Relaxed point defects in ZnBeGe2N4 (I-4)

Each is one defect in a periodic cell, named by the atoms that it adds and removes. Nearby atoms may have rearranged, and its site needn't be the most stable one. Unless it was free, the lattice is the bulk crystal's, which may come from another functional.

Ir in place of one Ge atom (Be10Ge19IrN40Zn10, charge -1, atomic moments summing to 1.6 μB), loosely relaxed in r2SCAN:
80
Lattice="4.3516 0 8.6477 -8.7032 4.3516 0 -4.3516 -8.7032 0" pbc="T T T"
Zn -4.339 -4.349 0.009
Ge -10.894 -2.177 0.007
Ge -6.529 -2.181 0.01
Ge -2.165 -2.172 0.001
Zn -8.712 -0.006 0.005
Zn -0.004 0.002 0.007
N -7.593 -5.55 1.14
N -5.459 1.2 1.129
N -5.437 -7.511 1.189
N -3.25 -5.538 1.181
N -9.82 -3.169 1.17
N -5.457 -3.178 1.165
N -1.109 -3.177 1.166
N -7.597 -1.182 1.165
N -3.243 -1.176 1.152
N -7.62 3.167 1.184
Ge -6.522 0.015 2.14
Be -4.355 2.179 2.139
Be -4.354 -6.526 2.191
Ge -6.52 -4.373 2.156
Ge -10.901 -4.347 2.172
Ge -2.183 -4.348 2.172
Be -8.709 -2.178 2.16
Be -4.35 -2.169 2.151
Be -0.007 -2.175 2.161
Ge -2.172 0.004 2.16
N -7.705 -3.289 3.141
N -3.368 -3.26 3.14
N -5.351 -1.063 3.142
N -0.996 -1.085 3.146
N -7.702 1.074 3.149
N -5.349 3.281 3.146
N -3.368 -7.627 3.194
N -5.341 -5.423 3.19
N -9.7 -1.068 3.165
N -3.361 1.075 3.154
Ge -8.703 -4.353 4.305
Ge -4.338 -4.325 4.343
Zn -6.535 -2.169 4.301
Zn -2.177 -2.175 4.319
Ge -8.7 0.011 4.317
Ge -4.348 -0.009 4.313
Ge -0.02 -0.022 4.345
Zn -6.517 2.171 4.316
Zn -2.203 -6.509 4.368
Zn -2.152 2.154 4.364
N -7.65 -5.349 5.467
N -3.152 -5.179 5.475
N -9.755 -3.357 5.467
N -5.457 -3.348 5.479
N -1.034 -3.32 5.481
N -7.631 -0.985 5.474
N -3.318 -1.033 5.481
N 1.099 -1.002 5.482
N -1.201 0.832 5.484
N -5.42 0.979 5.478
Ir -4.357 -6.52 6.49
Ge -0.019 -6.504 6.472
Be -6.593 -4.307 6.475
Be -2.144 -4.288 6.494
Ge -4.381 -2.191 6.491
Ge 0.024 -2.159 6.493
Be -2.215 -0.058 6.497
Be -6.529 0.001 6.483
Be 2.232 -0.035 6.475
Ge -4.335 2.153 6.474
N -1.171 -5.425 7.486
N -5.695 -5.312 7.493
N -7.565 -3.209 7.489
N -3.18 -3.23 7.498
N 1.193 -3.246 7.491
N -5.549 -1.105 7.492
N -1.181 -1.122 7.498
N 1.344 0.975 7.493
N -3.18 1.08 7.491
N -5.493 3.215 7.484
Ge -2.148 -6.547 8.626
Zn -4.368 -4.375 8.621
Zn 0.014 0.03 8.604
Ge -2.2 2.205 8.623

Ir in place of one Ge atom (Be10Ge19IrN40Zn10, charge +1), loosely relaxed in r2SCAN:
80
Lattice="4.3516 0 8.6477 -8.7032 4.3516 0 -4.3516 -8.7032 0" pbc="T T T"
Zn -8.698 -4.341 0
Zn -4.361 -4.349 0.001
Ge -6.542 -2.178 0.004
N -5.464 -7.507 1.149
N -9.807 -3.157 1.149
N -3.265 -1.184 1.14
N -7.602 3.163 1.15
N -7.604 -5.531 1.162
N -3.249 -5.53 1.154
N -5.464 -3.166 1.16
N -1.111 -3.167 1.153
N -7.605 -1.179 1.162
N -5.459 1.187 1.157
Be -4.383 -6.485 2.123
Ge -10.848 -4.371 2.118
Ge -2.223 0.029 2.111
Be -8.679 2.141 2.118
Ge -6.539 -4.342 2.158
Ge -2.183 -4.348 2.156
Be -8.708 -2.166 2.158
Be -4.367 -2.17 2.154
Ge -6.528 0.001 2.155
Be -4.359 2.182 2.156
N -3.335 -7.601 3.105
N -1.035 -1.098 3.095
N -5.353 -5.416 3.156
N -7.718 -3.273 3.156
N -3.364 -3.272 3.15
N -9.706 -1.066 3.156
N -5.349 -1.066 3.156
N -7.712 1.08 3.151
N -3.361 1.081 3.16
N -5.351 3.283 3.162
Zn -6.543 -6.505 4.316
Zn -2.169 -6.516 4.325
Ge -8.706 -4.341 4.32
Ge -4.359 -4.342 4.315
Zn -6.532 -2.171 4.318
Zn -2.195 -2.18 4.321
Ge -8.704 0.003 4.314
Ge -4.358 0.002 4.319
Ir -0.017 0.003 4.323
Zn -6.523 2.169 4.316
N -7.64 -5.339 5.484
N -3.284 -5.339 5.473
N -9.778 -3.353 5.484
N -5.429 -3.359 5.48
N -1.076 -3.353 5.472
N -7.635 -0.984 5.477
N -3.287 -0.992 5.481
N 1.097 -1.017 5.538
N -5.426 0.996 5.482
N -1.115 1.031 5.545
Ge -4.336 -6.479 6.519
Ge -0.001 -6.514 6.477
Be -6.539 -4.336 6.481
Be -2.181 -4.34 6.478
Ge -4.363 -2.177 6.479
Ge -0.027 -2.211 6.52
Be -6.533 0.001 6.478
Be -2.22 -0.027 6.516
Be 2.204 0.041 6.515
Ge -4.359 2.181 6.479
N -5.545 -5.435 7.491
N -1.185 -5.441 7.47
N 1.185 -3.255 7.488
N -7.531 -3.237 7.479
N -3.175 -3.243 7.477
N -5.537 -1.098 7.475
N -1.197 -1.106 7.485
N 3.168 -1.097 7.483
N -3.179 1.111 7.484
N 1.184 1.12 7.486
Zn 0.002 -8.694 8.645
Ge -2.175 -6.502 8.64
Ge -6.532 -2.167 8.635
Ge 2.174 -2.173 8.64
Zn -4.356 -0.003 8.643
Zn -0.013 0.012 8.63
Ge -2.176 2.173 8.639

Ir in place of one Ge atom (Be10Ge19IrN40Zn10, charge +3), loosely relaxed in r2SCAN:
80
Lattice="4.3516 0 8.6477 -8.7032 4.3516 0 -4.3516 -8.7032 0" pbc="T T T"
Zn -13.044 -4.351 -0.001
Zn -4.354 -4.356 0.008
Zn -8.684 -4.346 0.003
Ge -6.539 -2.186 0.007
N -3.257 -1.187 1.144
N -5.453 -7.52 1.169
N -7.596 -5.543 1.167
N -3.245 -5.543 1.163
N -9.805 -3.168 1.154
N -5.452 -3.168 1.158
N -1.102 -3.164 1.16
N -7.6 -1.184 1.16
N -5.452 1.181 1.164
N -7.603 3.157 1.17
Be -4.401 -6.447 2.112
Ge -10.8 -4.408 2.106
Ge -2.176 -4.352 2.149
Ge -2.255 0.047 2.104
Be -8.65 2.095 2.103
Ge -6.531 -4.337 2.153
Be -8.698 -2.18 2.157
Be -4.365 -2.168 2.156
Ge -6.52 -0.016 2.152
Be -4.35 2.172 2.155
N -3.362 -7.673 3.133
N -3.345 -3.263 3.148
N -0.999 -1.044 3.125
N -5.336 -5.413 3.156
N -7.708 -3.278 3.154
N -9.71 -1.085 3.151
N -5.345 -1.073 3.158
N -7.714 1.062 3.155
N -3.359 1.08 3.183
N -5.34 3.266 3.183
Zn -6.548 -6.483 4.289
Ge -8.68 -4.348 4.321
Ge -4.352 -4.33 4.318
Zn -6.525 -2.177 4.323
Ge -8.697 -0.021 4.316
Ge -4.369 -0.008 4.325
Ir -0.012 -0.002 4.333
Zn -6.5 2.127 4.287
Zn -2.129 -6.503 4.357
Zn -2.217 -2.202 4.359
N -7.617 -5.356 5.491
N -3.275 -5.346 5.46
N -9.759 -3.366 5.483
N -5.424 -3.365 5.486
N -1.076 -3.366 5.463
N -7.628 -0.993 5.483
N -3.292 -0.99 5.488
N 1.056 -0.984 5.522
N -5.435 0.999 5.494
N -1.058 0.981 5.543
Ge -4.304 -6.449 6.542
Be -6.527 -4.339 6.488
Be -2.176 -4.348 6.488
Ge -0.048 -2.256 6.542
Ge -8.685 -2.17 6.487
Ge -4.368 -2.186 6.492
Be -2.252 -0.059 6.535
Be -6.533 -0.01 6.489
Be 2.254 0.061 6.533
Ge -4.352 2.177 6.487
N -1.177 -5.454 7.476
N -5.539 -5.447 7.498
N -7.523 -3.253 7.486
N 1.19 -3.255 7.493
N -3.167 -3.25 7.478
N -5.535 -1.102 7.484
N -1.189 -1.107 7.474
N 3.171 -1.097 7.479
N -3.171 1.103 7.483
N 1.192 1.105 7.478
Ge -2.163 -6.505 8.646
Ge -6.529 -2.175 8.637
Ge 2.184 -2.173 8.643
Zn -4.354 -0.011 8.646
Zn -0.012 0.005 8.634
Ge -2.17 2.158 8.644

Ir in place of one Ge atom (Be10Ge19IrN40Zn10, charge -3), loosely relaxed in r2SCAN:
80
Lattice="4.3516 0 8.6477 -8.7032 4.3516 0 -4.3516 -8.7032 0" pbc="T T T"
Zn -4.353 -4.361 0.004
Ge -6.523 -2.186 0.012
Ge -2.167 -2.164 0.01
Zn -8.719 -0.012 0.013
Zn -8.667 4.315 0.018
N -5.44 -7.515 1.169
N -7.586 -5.571 1.177
N -3.251 -5.547 1.172
N -9.816 -3.177 1.172
N -5.461 -3.188 1.175
N -1.117 -3.189 1.168
N -7.597 -1.194 1.173
N -3.245 -1.184 1.172
N -7.583 3.086 1.156
N -5.446 1.157 1.264
Ge -10.903 -4.404 2.129
Be -8.687 2.166 2.144
Be -4.356 -6.549 2.18
Ge -6.509 -4.397 2.177
Ge -2.195 -4.357 2.179
Be -8.72 -2.184 2.16
Be -4.344 -2.181 2.161
Ge -6.528 -0.004 2.179
Ge -2.156 0.001 2.16
Be -4.347 2.146 2.186
N -7.708 -3.298 3.142
N -3.38 -3.265 3.132
N -9.698 -1.083 3.15
N -0.978 -1.091 3.148
N -3.35 -7.659 3.162
N -5.329 -5.44 3.194
N -5.346 -1.09 3.166
N -7.725 1.054 3.166
N -3.322 1.066 3.198
N -5.344 3.269 3.155
Ge -8.711 -4.36 4.308
Ge -0.033 -4.345 4.32
Zn -6.554 -2.167 4.307
Zn -2.176 -2.185 4.308
Ge -4.334 -0.025 4.323
Zn -6.513 2.142 4.305
Zn -2.25 -6.522 4.376
Ge -4.32 -4.369 4.376
Ge 0.01 -0.018 4.352
Zn -2.083 2.144 4.438
N -3.151 -5.206 5.436
N -5.454 -3.317 5.45
N -7.654 -5.348 5.472
N -9.769 -3.361 5.457
N -1.044 -3.317 5.493
N -7.658 -0.982 5.476
N -3.297 -1.038 5.489
N 1.122 -1.03 5.472
N -1.094 0.836 5.518
N -5.421 0.961 5.476
Ge -0.08 -6.479 6.473
Be -2.206 -4.327 6.462
Be -6.621 -4.216 6.457
Ge -4.378 -2.196 6.487
Ge 0.027 -2.157 6.493
Be -6.536 -0.007 6.487
Be -2.164 -0.031 6.496
Be 2.219 -0.031 6.486
Ge -4.336 2.142 6.489
Ir -4.629 -6.459 6.852
N -1.218 -5.409 7.492
N 1.193 -3.251 7.498
N -7.63 -3.163 7.473
N -3.18 -3.223 7.501
N -5.557 -1.12 7.491
N -1.171 -1.137 7.51
N 1.337 0.923 7.478
N -3.219 1.043 7.477
N -5.493 3.209 7.484
N -5.821 -5.046 7.567
Ge -2.023 2.108 8.512
Ge -2.212 -6.581 8.585
Zn -4.328 -4.385 8.643
Ge -6.552 -2.203 8.646
Zn -0.009 0.074 8.603

Ir in place of one Ge atom (Be10Ge19IrN40Zn10, charge -2, atomic moments summing to 0.8 μB), loosely relaxed in r2SCAN:
80
Lattice="4.3516 0 8.6477 -8.7032 4.3516 0 -4.3516 -8.7032 0" pbc="T T T"
Zn -4.345 -4.354 0.009
Ge -10.898 -2.182 0.007
Ge -6.53 -2.184 0.022
Ge -2.163 -2.167 0.004
Zn -8.709 0.001 0.006
Zn -0.004 0.003 0.011
N -7.596 -5.558 1.141
N -5.452 1.212 1.132
N -5.447 -7.5 1.176
N -3.252 -5.538 1.181
N -9.818 -3.169 1.17
N -5.462 -3.186 1.174
N -1.111 -3.18 1.167
N -7.599 -1.178 1.171
N -3.244 -1.176 1.157
N -7.607 3.158 1.17
Be -4.35 -2.171 2.149
Ge -6.52 0.03 2.13
Be -4.348 2.179 2.144
Be -4.362 -6.53 2.191
Ge -6.52 -4.393 2.162
Ge -10.905 -4.349 2.166
Ge -2.191 -4.348 2.178
Be -8.717 -2.177 2.163
Ge -2.165 0.011 2.157
Be -8.704 2.182 2.151
N -7.706 -3.292 3.134
N -3.375 -3.257 3.136
N -5.352 -1.054 3.134
N -0.988 -1.083 3.136
N -7.704 1.074 3.145
N -5.35 3.281 3.143
N -3.369 -7.63 3.195
N -5.338 -5.428 3.199
N -9.708 -1.071 3.172
N -3.352 1.079 3.164
Ge -8.703 -4.354 4.3
Ge -0.005 -4.333 4.314
Zn -6.543 -2.158 4.286
Zn -2.174 -2.172 4.312
Ge -4.34 -0.012 4.311
Zn -6.508 2.16 4.307
Zn -2.251 -6.489 4.406
Ge -4.34 -4.326 4.363
Ge -0.017 -0.024 4.365
Zn -2.102 2.131 4.414
N -7.65 -5.351 5.46
N -3.148 -5.112 5.494
N -9.756 -3.354 5.457
N -5.476 -3.326 5.468
N -1.025 -3.304 5.482
N -7.637 -0.979 5.469
N -3.327 -1.046 5.481
N 1.119 -1.023 5.473
N -1.2 0.763 5.51
N -5.416 0.97 5.477
Ir -4.347 -6.522 6.541
Ge -0.032 -6.493 6.47
Be -6.607 -4.282 6.466
Be -2.151 -4.263 6.497
Ge -4.391 -2.196 6.492
Ge 0.033 -2.152 6.497
Be -2.208 -0.083 6.504
Be 2.247 -0.06 6.468
Be -6.531 0 6.485
Ge -4.323 2.143 6.472
N -1.18 -5.415 7.48
N -5.716 -5.237 7.473
N -7.585 -3.194 7.486
N -3.185 -3.213 7.509
N 1.195 -3.248 7.497
N -5.552 -1.104 7.497
N -1.178 -1.14 7.513
N 1.369 0.897 7.48
N -3.171 1.072 7.487
N -5.474 3.198 7.484
Ge -2.188 -6.559 8.579
Zn -4.358 -4.389 8.599
Zn 0.004 0.042 8.589
Ge -2.156 2.221 8.575

Ir in place of one Ge atom (Be10Ge19IrN40Zn10, atomic moments summing to 0.8 μB), loosely relaxed in r2SCAN:
80
Lattice="4.3516 0 8.6477 -8.7032 4.3516 0 -4.3516 -8.7032 0" pbc="T T T"
Zn -4.358 -4.352 0.005
Zn -13.042 -4.345 0.002
Zn -8.692 -4.348 0.002
Ge -6.542 -2.192 0.023
N -5.459 -7.499 1.131
N -3.239 -5.528 1.142
N -9.788 -3.159 1.145
N -1.104 -3.191 1.148
N -3.265 -1.195 1.14
N -7.584 3.151 1.13
N -7.601 -5.53 1.174
N -5.463 -3.182 1.177
N -7.601 -1.186 1.181
N -5.452 1.181 1.165
Be -4.361 -6.516 2.111
Ge -10.856 -4.37 2.109
Ge -2.197 0.021 2.101
Be -8.686 2.157 2.104
Ge -6.532 -4.359 2.182
Ge -2.177 -4.357 2.156
Be -8.707 -2.172 2.17
Be -4.355 -2.176 2.161
Ge -6.525 0.004 2.17
Be -4.354 2.177 2.169
N -3.348 -7.604 3.016
N -1.006 -1.098 3.006
N -5.344 -5.436 3.168
N -7.714 -3.282 3.17
N -3.352 -3.28 3.158
N -9.705 -1.074 3.168
N -5.342 -1.07 3.163
N -7.707 1.084 3.162
N -3.343 1.075 3.16
N -5.359 3.278 3.168
Zn -2.203 -6.563 4.295
Ge -8.709 -4.356 4.329
Ge -4.344 -4.358 4.319
Ge -0.001 -4.345 4.319
Zn -6.524 -2.176 4.325
Zn -2.144 -2.144 4.285
Ge -4.343 0.002 4.32
Ir -0.002 -0.009 4.321
Zn -2.144 2.144 4.354
Zn -6.559 2.208 4.356
N -7.632 -5.353 5.485
N -3.274 -5.357 5.477
N -9.784 -3.362 5.487
N -5.417 -3.368 5.48
N -1.073 -3.345 5.475
N -7.634 -0.989 5.479
N -3.269 -0.998 5.475
N -5.422 0.995 5.479
N 1.1 -1.007 5.641
N -1.102 0.997 5.633
Ge -4.332 -6.505 6.527
Ge -0.005 -6.521 6.474
Be -6.53 -4.348 6.482
Be -2.174 -4.345 6.471
Ge -4.343 -2.183 6.471
Ge -0.021 -2.201 6.539
Be -6.528 -0.002 6.48
Be -2.194 -0.025 6.531
Be 2.19 0.018 6.543
Ge -4.352 2.171 6.488
N -5.535 -5.436 7.495
N -1.18 -5.437 7.469
N -3.169 -3.252 7.48
N 1.189 -3.273 7.497
N -7.524 -3.238 7.475
N -5.523 -1.109 7.466
N -1.205 -1.122 7.518
N 3.187 -1.11 7.502
N -3.181 1.096 7.494
N 1.194 1.122 7.515
Ge -2.171 -6.494 8.645
Ge -6.519 -2.173 8.634
Ge 2.179 -2.187 8.645
Zn -4.35 -0.019 8.647
Zn -0.008 0.002 8.638
Ge -2.164 2.162 8.632

Ir in place of one Ge atom (Be10Ge19IrN40Zn10, charge +2, atomic moments summing to 0.9 μB), loosely relaxed in r2SCAN:
80
Lattice="4.3516 0 8.6477 -8.7032 4.3516 0 -4.3516 -8.7032 0" pbc="T T T"
Zn -8.693 -4.339 0
Zn -4.362 -4.349 0.003
Ge -6.543 -2.177 0.006
N -3.264 -1.18 1.142
N -5.462 -7.51 1.155
N -7.603 -5.533 1.163
N -3.251 -5.533 1.158
N -9.81 -3.159 1.151
N -5.461 -3.164 1.159
N -1.11 -3.161 1.155
N -7.607 -1.178 1.16
N -5.459 1.187 1.159
N -7.604 3.162 1.154
Be -4.397 -6.466 2.115
Ge -10.826 -4.39 2.107
Ge -2.244 0.045 2.104
Be -8.667 2.123 2.109
Ge -6.538 -4.337 2.156
Ge -2.184 -4.347 2.151
Be -8.707 -2.169 2.157
Be -4.369 -2.166 2.155
Ge -6.528 -0.005 2.153
Be -4.358 2.181 2.155
N -3.356 -7.636 3.115
N -3.356 -3.263 3.149
N -1.015 -1.066 3.104
N -5.347 -5.412 3.156
N -7.717 -3.273 3.155
N -9.714 -1.073 3.152
N -5.35 -1.066 3.157
N -7.716 1.074 3.153
N -3.362 1.084 3.17
N -5.35 3.278 3.171
Zn -6.546 -6.492 4.301
Zn -2.156 -6.509 4.335
Ge -8.696 -4.343 4.32
Ge -4.358 -4.331 4.314
Zn -6.532 -2.172 4.319
Zn -2.205 -2.185 4.335
Ge -8.703 -0.008 4.313
Ge -4.367 0.002 4.321
Ir -0.019 0.004 4.322
Zn -6.519 2.155 4.302
N -7.629 -5.346 5.484
N -3.281 -5.339 5.464
N -9.775 -3.356 5.479
N -5.428 -3.358 5.482
N -1.079 -3.356 5.464
N -7.635 -0.986 5.479
N -3.291 -0.987 5.48
N 1.067 -0.994 5.528
N -5.436 1.004 5.486
N -1.085 1.009 5.539
Ge -4.321 -6.459 6.529
Ge 0.003 -6.515 6.479
Be -6.536 -4.334 6.482
Be -2.182 -4.34 6.48
Ge -4.367 -2.176 6.484
Ge -0.043 -2.231 6.53
Be -6.536 0 6.482
Be -2.237 -0.04 6.522
Be 2.223 0.055 6.52
Ge -4.359 2.183 6.481
N -5.543 -5.437 7.492
N -1.185 -5.443 7.47
N 1.183 -3.25 7.489
N -7.53 -3.241 7.48
N -3.174 -3.241 7.476
N -5.54 -1.096 7.478
N -1.197 -1.104 7.478
N 3.165 -1.093 7.477
N -3.178 1.109 7.479
N 1.185 1.117 7.481
Ge -2.172 -6.5 8.64
Zn -8.7 -4.343 8.642
Ge -6.535 -2.167 8.634
Ge 2.175 -2.168 8.639
Zn -4.358 -0.003 8.642
Zn -0.016 0.013 8.63
Ge -2.175 2.167 8.637
